Relaxed structures from a DFT study of C on In's site at the I1 stacking fault on (0001) in InN (P63mc)

They can include metastable forms and reference structures, such as a clean host or a free molecule. Learned potentials proposed many of the starting structures, and made any amorphous part.

A guest at one site (CIn107N108, charge +1), relaxed in r2SCAN:
216
Lattice="10.6427 -6.1446 0 0 12.2892 0 -1.7738 1.0241 25.7689" pbc="T T T"
In 8.789 -3.082 0.022
In 1.746 2.916 0.024
In 8.99 3.174 0.024
In 7.063 6.217 0.022
C 10.064 -5.811 0.206
N 10.36 -5.982 1.563
N 5.277 -3.047 2.14
N 3.525 0.033 2.12
N 7.078 0.031 2.148
N 3.512 6.142 2.148
N 1.734 9.219 2.12
N 8.807 -3.036 2.165
N 1.743 3.06 2.16
N 5.301 3.085 2.156
N 8.863 3.104 2.16
N -0.022 6.154 2.156
N 7.032 6.179 2.165
In 1.762 -1.018 2.671
In 5.301 -1.002 2.832
In -0.057 2.067 2.758
In 7.079 2.072 2.846
In 1.744 5.121 2.846
In 8.823 5.159 2.759
In 3.517 8.198 2.832
In 7.036 -4.063 2.866
In 8.842 -0.991 2.862
In 3.536 2.058 2.851
In 5.279 5.125 2.862
In -0.015 8.197 2.851
N 1.71 -0.988 4.86
N -0.033 2.036 4.924
N 8.863 5.154 4.924
N 7.063 -4.079 5.019
N 5.292 -1.007 4.998
N 8.845 -1.01 5.02
N 3.524 2.063 5.008
N 7.076 2.068 5.008
N 1.746 5.126 5.008
N 5.296 5.133 5.02
N -0.026 8.204 5.008
N 3.518 8.208 4.998
In 5.288 -3.054 5.709
In 8.851 -3.066 5.689
In -0.024 0.013 5.691
In 3.499 0.005 5.662
In 7.067 0.017 5.71
In 1.736 3.072 5.682
In 5.298 3.083 5.715
In 8.85 3.104 5.682
In -0.022 6.158 5.715
In 3.518 6.159 5.71
In 7.08 6.156 5.689
In 1.744 9.255 5.662
N 3.518 0.002 7.834
N 1.757 9.24 7.834
N 5.302 -3.062 7.872
N 8.859 -3.068 7.856
N -0.015 0.008 7.85
N 7.076 0.01 7.873
N 1.748 3.075 7.85
N 5.302 3.079 7.877
N 8.853 3.092 7.85
N 7.085 6.15 7.856
N -0.016 6.156 7.877
N 3.528 6.155 7.873
In 7.081 -4.089 8.56
In 1.756 -1.015 8.572
In 5.296 -1.011 8.563
In 8.852 -1.018 8.567
In 3.524 2.049 8.555
In -0.017 2.054 8.573
In 7.084 2.061 8.568
In 1.757 5.123 8.568
In 5.307 5.131 8.567
In 8.855 5.131 8.573
In -0.013 8.211 8.555
In 3.523 8.207 8.563
N 7.088 -4.093 10.73
N 1.766 -1.021 10.738
N 5.311 -1.018 10.732
N 8.861 -1.022 10.735
N -0.007 2.049 10.738
N 3.538 2.048 10.727
N 7.09 2.053 10.736
N 1.766 5.121 10.736
N 5.315 5.125 10.735
N 8.863 5.125 10.738
N -0.006 8.2 10.727
N 3.536 8.197 10.732
In 5.313 -3.069 11.431
In 8.86 -3.069 11.439
In -0.006 0.003 11.446
In 3.541 0.004 11.444
In 7.087 0.004 11.437
In 1.769 3.074 11.44
In 5.312 3.075 11.433
In 8.864 3.074 11.44
In 3.54 6.148 11.437
In 7.087 6.149 11.439
In -0.008 6.15 11.433
In 1.766 9.219 11.444
N 8.87 -3.074 13.616
N 3.553 -0.003 13.62
N 7.098 -0.003 13.616
N 1.778 3.072 13.617
N 5.321 3.07 13.612
N 8.871 3.066 13.617
N 0.001 6.144 13.612
N 3.55 6.141 13.616
N 7.097 6.142 13.616
N 1.778 9.212 13.621
N 5.324 9.214 13.61
N 0.004 12.285 13.621
In 7.096 -2.051 14.319
In 1.779 1.024 14.319
In 5.328 1.024 14.322
In 8.872 1.019 14.326
In 0.003 4.095 14.315
In 3.552 4.094 14.326
In 7.096 4.093 14.315
In 1.776 7.161 14.322
In 5.323 7.168 14.319
In 8.871 7.166 14.317
In 0.002 10.234 14.319
In 3.554 10.236 14.32
N 7.104 -2.058 16.493
N 1.79 1.022 16.491
N 5.341 1.021 16.498
N 8.882 1.013 16.503
N 0.009 4.088 16.487
N 3.562 4.088 16.503
N 7.106 4.09 16.487
N 1.785 7.15 16.498
N 5.333 7.163 16.493
N 8.88 7.161 16.49
N 0.009 10.225 16.491
N 3.564 10.23 16.495
In 8.881 -3.08 17.181
In 3.565 -0.007 17.178
In 7.108 -0.015 17.196
In 1.781 3.07 17.191
In 5.34 3.068 17.197
In 8.873 3.065 17.191
In 0.012 6.128 17.197
In 3.566 6.138 17.196
In 7.106 6.136 17.181
In 1.787 9.203 17.178
In 5.337 9.206 17.2
In 0.016 12.278 17.167
N 0.032 12.269 19.335
N 8.886 -3.092 19.356
N 3.58 -0.009 19.35
N 7.118 -0.029 19.377
N 1.781 3.072 19.371
N 5.357 3.071 19.379
N 8.872 3.065 19.371
N 0.018 6.112 19.379
N 3.583 6.137 19.377
N 7.12 6.137 19.356
N 1.796 9.191 19.35
N 5.35 9.199 19.384
In 1.798 1.009 20.032
In 8.89 1.013 20.049
In 3.567 4.081 20.049
In 8.907 7.145 20.025
In 0.024 10.225 20.032
In 3.563 10.231 20.036
In 7.129 -2.075 20.078
In 5.349 1.016 20.051
In -0.003 4.065 20.088
In 7.119 4.113 20.088
In 1.793 7.146 20.051
In 5.36 7.151 20.078
N 1.818 1.014 22.19
N 5.372 1.029 22.229
N 8.898 1.009 22.225
N 3.573 4.076 22.225
N 1.794 7.12 22.229
N 8.951 7.12 22.186
N 0.03 10.206 22.19
N 3.559 10.233 22.21
N 7.148 -2.1 22.279
N -0.042 4.026 22.299
N 7.134 4.166 22.299
N 5.391 7.146 22.279
In 3.582 0.001 22.895
In 7.132 -0.025 22.9
In 1.797 3.045 22.894
In 5.365 3.085 22.917
In 8.903 3.064 22.894
In 0.01 6.098 22.917
In 3.587 6.123 22.9
In 1.789 9.185 22.895
In 5.32 9.217 22.9
In 0.07 12.247 22.946
In 8.86 -3.213 22.997
In 7.212 6.22 22.997
N 0.136 -0.08 25.04
N 3.633 0.028 25.063
N 7.145 -0.043 25.074
N 1.785 3.061 25.065
N 8.883 3.066 25.065
N 5.422 3.16 25.095
N -0.026 6.013 25.095
N 3.609 6.121 25.074
N 1.791 9.127 25.063
N 5.279 9.24 25.064
N 8.672 -3.586 25.32
N 7.442 6.57 25.32
In 3.501 -2.022 25.738
In 1.789 0.991 25.707
In 0.035 10.243 25.708
In 5.385 1.061 25.751
In 3.57 4.078 25.764
In 1.773 7.093 25.751
In -1.748 7.156 25.764

A guest at one site (CIn107N108, charge +1), relaxed in r2SCAN:
216
Lattice="10.6427 -6.1446 0 0 12.2892 0 -1.7738 1.0241 25.7689" pbc="T T T"
In 5.321 -3.07 0.001
In 7.093 0.002 0.001
In 8.867 3.072 0.001
In 7.095 6.146 0.003
In 1.773 9.218 0.003
N 5.321 -3.073 2.179
N 8.86 -3.069 2.17
N 3.547 -0.01 2.167
N 7.092 0.001 2.181
N 1.773 3.072 2.173
N 5.329 3.076 2.167
N 8.868 3.071 2.179
N -0.008 6.149 2.17
N 3.555 6.148 2.168
N 7.096 6.145 2.183
N 1.773 9.214 2.183
N -0.001 12.279 2.168
In -0.011 2.041 2.829
In 3.558 2.041 2.828
In 1.774 5.132 2.829
In 7.093 -4.095 2.864
In 1.773 -1.025 2.86
In 5.32 -1.027 2.863
In 8.867 -1.024 2.86
In 7.096 2.05 2.863
In 5.321 5.12 2.86
In 8.87 5.117 2.863
In -0.003 8.193 2.864
In 3.55 8.192 2.863
N 7.094 -4.094 5.046
N 5.317 -1.029 5.046
N 8.868 -1.026 5.045
N -0.016 2.037 5.005
N 3.563 2.037 5.005
N 7.095 2.051 5.046
N 1.773 5.136 5.005
N 5.321 5.118 5.045
N 8.873 5.116 5.046
N -0.005 8.189 5.046
N 3.552 8.189 5.046
N 1.773 11.263 5.045
In 1.773 3.07 5.596
In 8.873 -3.076 5.717
In 0 0.003 5.717
In 3.546 0.003 5.717
In 7.09 0 5.719
In 5.316 3.068 5.717
In 8.868 3.07 5.737
In 0.003 6.139 5.717
In 3.543 6.14 5.717
In 7.099 6.145 5.719
In 1.773 9.21 5.719
In 5.321 9.215 5.737
N 1.774 3.069 7.743
N 8.897 -3.08 7.912
N 0.01 0.024 7.912
N 3.537 0.024 7.912
N 7.086 0.002 7.897
N 5.293 3.065 7.912
N 8.868 3.069 7.924
N 0.018 6.12 7.912
N 3.529 6.12 7.912
N 7.103 6.147 7.896
N 1.773 9.204 7.896
N 5.321 9.214 7.923
In 0.062 2.081 8.521
In 3.485 2.081 8.522
In 1.773 5.046 8.521
In 7.113 -4.095 8.591
In 5.308 -1.014 8.591
In 8.857 -1.02 8.569
In 7.077 2.05 8.591
In 5.332 5.124 8.569
In 8.881 5.131 8.591
In 0.005 8.172 8.591
In 3.542 8.173 8.591
In 1.773 11.249 8.569
N 8.84 -1.009 10.732
N 5.35 5.135 10.732
N 1.774 11.229 10.732
N 7.194 -4.059 10.762
N 5.238 -0.961 10.762
N 6.996 2.086 10.763
N 0.545 2.361 10.76
N 3.002 2.361 10.76
C 1.773 3.07 10.846
N 1.774 4.489 10.761
N 8.952 5.183 10.762
N 0.014 8.086 10.762
N 3.533 8.085 10.762
In 8.869 3.07 11.435
In 5.321 9.214 11.435
In 8.999 -3.019 11.456
In 7.057 0.02 11.456
In 0.113 0.083 11.456
In 3.435 0.083 11.456
In 5.191 3.126 11.456
In 0.017 6.002 11.456
In 3.53 6.002 11.456
In 7.133 6.164 11.456
In 1.774 9.171 11.456
N 5.321 -3.073 13.594
N 8.897 -3.077 13.597
N 0.01 0.026 13.597
N 3.537 0.026 13.597
N 7.099 -0.003 13.614
N 5.293 3.067 13.597
N 8.869 3.071 13.594
N 0.018 6.121 13.597
N 3.53 6.121 13.597
N 7.091 6.141 13.614
N 1.774 9.22 13.614
N 1.774 3.072 13.756
In 8.869 -5.121 14.322
In 7.108 -2.059 14.303
In 3.55 -2.032 14.302
In 5.321 1.024 14.322
In 8.884 1.017 14.303
In 1.773 1.077 14.344
In 0.046 4.069 14.345
In 3.501 4.069 14.345
In 7.082 4.085 14.303
In 1.774 7.167 14.322
In 5.306 7.161 14.303
In -0.003 10.257 14.303
N 7.096 -2.053 16.466
N 3.551 -2.044 16.465
N 1.773 1.003 16.523
N 5.324 1.023 16.482
N 8.874 1.026 16.466
N -0.02 4.108 16.524
N 3.566 4.108 16.524
N 7.094 4.091 16.465
N 1.773 7.172 16.482
N 5.316 7.171 16.466
N 8.866 7.168 16.482
N -0.004 10.246 16.465
In 5.321 -3.071 17.17
In 8.864 -3.073 17.194
In 3.55 -0.002 17.193
In 7.102 -0.003 17.17
In 1.774 3.073 17.161
In 5.325 3.072 17.193
In 8.869 3.073 17.17
In -0.001 6.15 17.194
In 3.548 6.15 17.194
In 7.088 6.141 17.169
In 1.774 9.225 17.169
In -0.003 12.287 17.194
N 5.321 -3.07 19.34
N 7.098 0 19.34
N 1.773 3.074 19.344
N 8.869 3.074 19.34
N 7.092 6.145 19.339
N 1.774 9.222 19.339
N 8.863 -3.074 19.361
N 3.553 -0.002 19.36
N 5.327 3.071 19.36
N 0 6.153 19.361
N 3.547 6.153 19.361
N -0.006 12.288 19.36
In 7.092 -2.045 20.046
In 1.774 1.028 20.037
In 5.326 1.023 20.046
In 8.866 1.028 20.046
In 0.002 4.097 20.038
In 3.545 4.097 20.037
In 7.098 4.099 20.045
In 1.773 7.177 20.048
In 5.324 7.173 20.044
In 8.863 7.167 20.048
In -0.001 10.239 20.044
In 3.548 10.24 20.044
N 3.547 -2.049 22.215
N 7.092 -2.045 22.217
N 1.774 1.025 22.213
N 5.322 1.025 22.217
N 8.866 1.028 22.217
N -0.001 4.099 22.214
N 3.548 4.098 22.213
N 7.097 4.099 22.215
N 1.773 7.173 22.22
N 5.323 7.172 22.214
N 8.866 7.169 22.219
N 0 10.24 22.214
In 5.32 -3.071 22.908
In 8.868 -3.07 22.903
In 0 0 22.901
In 3.548 0.001 22.902
In 7.094 0.002 22.908
In 1.774 3.074 22.901
In 5.322 3.074 22.902
In 8.869 3.076 22.908
In -0.001 6.147 22.903
In 3.549 6.147 22.901
In 7.093 6.146 22.909
In 1.773 9.221 22.909
N 8.867 -3.072 25.08
N 3.55 0 25.078
N 7.092 0.002 25.081
N 1.775 3.072 25.079
N 5.323 3.072 25.078
N 8.869 3.076 25.082
N -0.001 6.148 25.08
N 3.55 6.147 25.076
N 7.092 6.144 25.083
N 1.773 9.221 25.083
N 5.318 9.216 25.082
N 0 12.287 25.076
In 7.091 -2.046 25.762
In 1.773 1.021 25.758
In 8.865 1.027 25.762
In 0 4.097 25.76
In 3.551 4.099 25.759
In 1.777 7.171 25.76
In -1.774 13.31 25.76

A guest at one site (CIn107N108, charge +1), relaxed in r2SCAN:
216
Lattice="10.6427 -6.1446 0 0 12.2892 0 -1.7738 1.0241 25.7689" pbc="T T T"
In 7.101 -0.006 0
In 8.876 3.071 0
In 7.1 6.141 0.005
In 1.777 9.21 0.005
In 5.324 9.207 0
N 8.882 -3.079 2.172
N 3.559 -0.019 2.17
N 7.115 -0.014 2.175
N 1.786 3.063 2.17
N 5.341 3.068 2.17
N 8.892 3.067 2.177
N 0.01 6.133 2.172
N 3.559 6.135 2.168
N 7.112 6.135 2.183
N 1.789 9.203 2.183
N 5.335 9.196 2.177
N 0.012 12.28 2.168
In 3.566 2.035 2.845
In 7.116 -4.105 2.876
In 5.338 -1.041 2.856
In 8.888 -1.037 2.881
In 0.012 2.037 2.86
In 7.116 2.039 2.856
In 1.787 5.111 2.86
In 5.331 5.116 2.869
In 8.89 5.113 2.878
In 0.015 8.175 2.876
In 3.562 8.175 2.878
In 1.78 11.255 2.869
N 5.35 -1.053 5.028
N 0.027 2.037 5.036
N 3.583 2.025 5.014
N 7.132 2.034 5.028
N 1.795 5.099 5.036
N 5.331 5.118 5.048
N 1.779 11.254 5.048
N 7.135 -4.107 5.058
N 8.902 -1.046 5.066
N 8.908 5.115 5.062
N 0.027 8.16 5.058
N 3.569 8.158 5.062
In 3.575 -0.022 5.706
In 7.115 -0.014 5.718
In 1.815 3.046 5.699
In 5.352 3.055 5.706
In 8.9 3.059 5.731
In 7.117 6.126 5.73
In 1.798 9.203 5.73
In 5.346 9.193 5.731
In 8.912 -3.094 5.761
In 0.028 0.012 5.768
In 0.038 6.114 5.761
In 3.549 6.11 5.768
N 3.583 -0.044 7.862
N 7.114 -0.014 7.892
N 1.86 3.02 7.862
N 5.375 3.059 7.862
N 8.924 3.069 7.909
N 7.122 6.121 7.906
N 1.806 9.201 7.906
N 5.349 9.167 7.909
N 8.946 -3.1 7.964
N 0.043 0.064 7.982
N 0.06 6.087 7.964
N 3.511 6.071 7.982
In 7.14 -4.123 8.584
In 5.342 -1.058 8.579
In 1.816 -1.034 8.58
In 8.874 -1.03 8.588
In 3.627 2 8.606
In 7.132 2.044 8.579
In 5.348 5.084 8.58
In 8.914 5.126 8.591
In 3.564 8.147 8.591
In 0.043 8.163 8.584
In 0.125 2.118 8.676
In 1.774 4.973 8.676
N 5.343 -1.108 10.746
N 3.681 1.968 10.693
N 7.177 2.068 10.746
N 7.166 -4.124 10.757
N 1.795 -1.022 10.752
N 8.845 -1.013 10.755
N 5.328 5.097 10.752
N 8.961 5.194 10.767
N 0.057 8.141 10.757
N 3.528 8.073 10.767
N 0.382 2.457 11.02
N 1.608 4.581 11.02
In 3.591 0.019 11.406
In 7.06 0.018 11.428
In 5.325 3.021 11.405
In 8.931 3.098 11.436
In 7.113 6.118 11.444
In 5.328 9.147 11.436
In 1.804 9.211 11.444
In 8.859 -3.018 11.476
In 0.103 0.09 11.464
In 3.519 6.006 11.464
In -0.055 6.123 11.476
C 1.254 3.37 11.657
N 1.599 3.171 13.03
N 8.815 -3.057 13.623
N -0.043 0.039 13.603
N 3.513 0.031 13.591
N 7.06 0.018 13.604
N 5.275 3.082 13.591
N 8.844 3.105 13.607
N -0.043 6.18 13.623
N 3.49 6.159 13.603
N 7.054 6.153 13.609
N 1.744 9.245 13.609
N 5.278 9.218 13.607
In 1.736 1.093 14.154
In 3.467 4.091 14.154
In 3.513 -2.017 14.304
In 7.033 -2.024 14.316
In 5.286 1.042 14.303
In 8.814 1.062 14.316
In -0.081 4.14 14.273
In 7.049 4.107 14.304
In 1.734 7.205 14.314
In 5.281 7.173 14.311
In 8.815 7.181 14.314
In -0.026 10.27 14.311
N 1.742 1.085 16.342
N 3.477 4.089 16.341
N -0.016 4.103 16.42
N 3.516 -2.027 16.467
N 7.062 -2.033 16.475
N 5.292 1.038 16.464
N 8.837 1.042 16.475
N 7.058 4.109 16.467
N 1.741 7.187 16.47
N 5.284 7.175 16.47
N 8.835 7.184 16.47
N -0.026 10.266 16.47
In -0.011 0.037 17.132
In 3.5 0.033 17.126
In 5.266 3.093 17.126
In 3.508 6.132 17.132
In 8.84 -3.057 17.158
In 7.06 0.017 17.176
In 1.745 3.086 17.162
In 8.838 3.095 17.171
In -0.03 6.158 17.158
In 7.063 6.155 17.172
In 1.747 9.235 17.172
In 5.284 9.228 17.171
N 8.853 -3.059 19.322
N -0.01 0.018 19.303
N 3.515 0.017 19.3
N 7.071 0.011 19.339
N 1.753 3.082 19.319
N 5.288 3.088 19.3
N 8.848 3.084 19.334
N -0.021 6.148 19.322
N 3.525 6.14 19.303
N 7.075 6.154 19.335
N 1.753 9.225 19.335
N 5.298 9.225 19.334
In 8.855 -5.112 20.022
In 3.526 -2.03 20.024
In 7.075 -2.041 20.031
In 1.754 1.034 20.036
In 5.291 1.039 20.014
In 8.85 1.034 20.031
In -0.02 4.105 20.036
In 3.527 4.104 20.036
In 7.066 4.102 20.024
In 1.757 7.173 20.022
In 5.294 7.173 20.023
In -0.019 10.259 20.023
N 3.538 -2.041 22.194
N 7.086 -2.047 22.199
N 1.765 1.027 22.202
N 5.308 1.029 22.187
N 8.861 1.028 22.199
N -0.008 4.098 22.202
N 3.538 4.099 22.202
N 7.082 4.097 22.194
N 1.766 7.17 22.192
N 5.309 7.17 22.193
N 8.861 7.171 22.192
N -0.01 10.247 22.193
In 8.859 -3.071 22.899
In 3.541 0.003 22.902
In 7.084 0.004 22.891
In 1.765 3.075 22.905
In 5.313 3.073 22.902
In 8.86 3.077 22.896
In -0.008 6.149 22.899
In 3.539 6.149 22.901
In 7.085 6.147 22.892
In 1.764 9.221 22.892
In 5.311 9.218 22.896
In -0.01 12.291 22.901
N 8.87 -3.076 25.07
N 3.552 -0.007 25.074
N 7.097 -0.004 25.064
N 1.777 3.068 25.075
N 5.327 3.068 25.074
N 8.873 3.069 25.069
N 0.002 6.142 25.07
N 3.552 6.144 25.072
N 7.096 6.141 25.065
N 1.775 9.214 25.065
N 5.324 9.211 25.069
N 0.001 12.282 25.072
In 7.096 -2.05 25.765
In 1.776 1.016 25.766
In 0.001 4.093 25.765
In 3.553 4.095 25.766
In -1.774 7.165 25.765
In 1.776 7.167 25.764
In -1.773 13.308 25.764

A guest at one site (CIn107N108, charge +1), relaxed in r2SCAN:
216
Lattice="10.6427 -6.1446 0 0 12.2892 0 -1.7738 1.0241 25.7689" pbc="T T T"
In 7.096 -0.002 0.007
In 8.869 3.071 0.001
In 7.096 6.143 0.004
In 1.774 9.214 0.004
In 5.321 9.214 0.001
N 8.864 -3.069 2.168
N 3.546 -0.008 2.171
N 7.095 -0.002 2.189
N 1.773 3.071 2.169
N 5.326 3.075 2.171
N 8.869 3.071 2.182
N -0.007 6.144 2.168
N 3.553 6.145 2.17
N 7.095 6.143 2.187
N 1.774 9.214 2.187
N 5.321 9.215 2.182
N 0.001 12.281 2.17
In -0.007 2.043 2.846
In 3.553 2.043 2.846
In 1.773 5.126 2.846
In 7.098 -4.094 2.876
In 1.773 -1.023 2.879
In 5.317 -1.026 2.877
In 8.872 -1.028 2.879
In 7.093 2.05 2.877
In 5.318 5.118 2.879
In 8.873 5.119 2.877
In -0.002 8.187 2.876
In 3.549 8.187 2.877
N -0.006 2.043 5.018
N 3.553 2.043 5.019
N 1.773 5.126 5.018
N 7.104 -4.09 5.06
N 1.773 -1.017 5.066
N 5.31 -1.023 5.06
N 8.877 -1.031 5.066
N 7.087 2.054 5.06
N 5.313 5.114 5.066
N 8.88 5.122 5.061
N -0.003 8.179 5.06
N 3.55 8.179 5.061
In 7.095 -0.002 5.73
In 1.773 3.07 5.662
In 8.869 3.07 5.744
In 7.095 6.143 5.73
In 1.773 9.214 5.73
In 5.321 9.215 5.744
In 8.888 -3.083 5.757
In 0.002 0.019 5.757
In 3.545 0.019 5.757
In 5.301 3.062 5.757
In 0.017 6.13 5.757
In 3.53 6.13 5.757
N 1.773 3.07 7.806
N 7.092 -0.001 7.907
N 8.869 3.07 7.929
N 7.098 6.144 7.907
N 1.773 9.211 7.907
N 5.321 9.214 7.929
N 8.921 -3.092 7.954
N 0.011 0.052 7.954
N 3.535 0.052 7.954
N 5.268 3.053 7.954
N 0.041 6.105 7.954
N 3.506 6.105 7.954
In 7.116 -4.094 8.594
In 5.306 -1.01 8.594
In 8.863 -1.023 8.586
In 7.073 2.051 8.594
In 5.326 5.121 8.586
In 8.884 5.134 8.594
In 0.006 8.169 8.595
In 3.541 8.169 8.594
In 1.773 11.257 8.586
In 0.093 2.1 8.669
In 3.453 2.1 8.669
In 1.773 5.01 8.669
N 7.18 -4.067 10.767
N 5.251 -0.97 10.767
N 8.855 -1.019 10.751
N 7.01 2.077 10.767
N 5.335 5.126 10.751
N 8.939 5.175 10.767
N 0.014 8.101 10.767
N 3.532 8.1 10.767
N 1.774 11.246 10.751
N 0.483 2.325 10.923
N 3.064 2.325 10.923
N 1.773 4.56 10.923
In 8.996 -3.048 11.446
In 7.073 0.01 11.443
In 0.087 0.094 11.446
In 3.46 0.094 11.446
C 1.773 3.069 11.446
In 5.193 3.096 11.446
In 8.868 3.07 11.429
In 0.04 6.018 11.446
In 3.506 6.018 11.446
In 7.116 6.154 11.443
In 1.773 9.189 11.443
In 5.321 9.214 11.429
N 1.773 3.07 13.02
N 8.884 -3.088 13.596
N -0.004 0.017 13.596
N 3.55 0.017 13.596
N 7.105 -0.009 13.606
N 5.305 3.056 13.596
N 8.868 3.069 13.595
N 0.018 6.135 13.596
N 3.528 6.135 13.596
N 7.084 6.136 13.606
N 1.773 9.225 13.606
N 5.321 9.214 13.595
In 1.773 1.083 14.174
In 0.054 4.062 14.174
In 3.492 4.062 14.173
In 7.105 -2.059 14.295
In 3.548 -2.039 14.295
In 5.334 1.013 14.306
In 8.88 1.016 14.295
In 7.084 4.086 14.295
In 1.773 7.181 14.306
In 5.309 7.161 14.295
In 8.855 7.158 14.306
In -0.002 10.251 14.295
N 1.773 1.06 16.356
N 0.033 4.074 16.357
N 3.513 4.074 16.356
N 7.101 -2.055 16.458
N 3.547 -2.044 16.458
N 5.324 1.019 16.462
N 8.874 1.018 16.458
N 7.088 4.09 16.458
N 1.773 7.169 16.462
N 5.314 7.162 16.458
N 8.865 7.164 16.462
N -0.001 10.245 16.458
In 8.89 -3.069 17.128
In 0.015 0.013 17.127
In 3.531 0.013 17.127
In 5.299 3.075 17.127
In 0.005 6.12 17.128
In 3.541 6.12 17.127
In 7.098 -0.005 17.161
In 1.773 3.069 17.158
In 8.868 3.069 17.158
In 7.091 6.14 17.16
In 1.773 9.218 17.16
In 5.321 9.214 17.158
N 8.878 -3.07 19.301
N 0.009 0.004 19.301
N 3.537 0.004 19.3
N 7.094 -0.002 19.327
N 1.773 3.07 19.318
N 5.311 3.075 19.3
N 8.868 3.07 19.325
N 0 6.131 19.301
N 3.546 6.131 19.301
N 7.095 6.142 19.326
N 1.774 9.214 19.326
N 5.321 9.215 19.325
In 8.874 -5.12 20.01
In 7.1 -2.054 20.018
In 3.547 -2.044 20.018
In 1.773 1.022 20.03
In 5.314 1.025 20.009
In 8.874 1.019 20.018
In 0 4.094 20.03
In 3.547 4.094 20.03
In 7.089 4.091 20.018
In 1.773 7.16 20.01
In 5.315 7.163 20.017
In -0.001 10.245 20.017
N 7.096 -2.052 22.191
N 3.547 -2.047 22.191
N 1.774 1.022 22.199
N 5.318 1.023 22.183
N 8.871 1.022 22.191
N 0 4.094 22.199
N 3.547 4.094 22.199
N 7.092 4.092 22.191
N 1.774 7.166 22.185
N 5.319 7.166 22.189
N 8.869 7.166 22.185
N -0.001 10.241 22.189
In 8.867 -3.077 22.895
In 3.55 -0.002 22.898
In 7.093 -0.001 22.885
In 1.774 3.07 22.9
In 5.322 3.067 22.898
In 8.869 3.072 22.891
In 0.001 6.145 22.895
In 3.547 6.144 22.895
In 7.094 6.142 22.889
In 1.773 9.216 22.889
In 5.32 9.214 22.891
In -0.002 12.286 22.895
N 8.867 -3.076 25.069
N 3.551 -0.003 25.073
N 7.091 0 25.062
N 1.776 3.069 25.073
N 5.323 3.068 25.073
N 8.869 3.074 25.068
N 0 6.145 25.069
N 3.55 6.145 25.068
N 7.092 6.142 25.066
N 1.773 9.218 25.066
N 5.319 9.213 25.068
N -0.001 12.284 25.068
In 7.091 -2.047 25.76
In 1.773 1.018 25.764
In 8.864 1.024 25.76
In -0.001 4.095 25.76
In 3.551 4.097 25.764
In 1.777 7.17 25.763
In 8.868 7.163 25.763
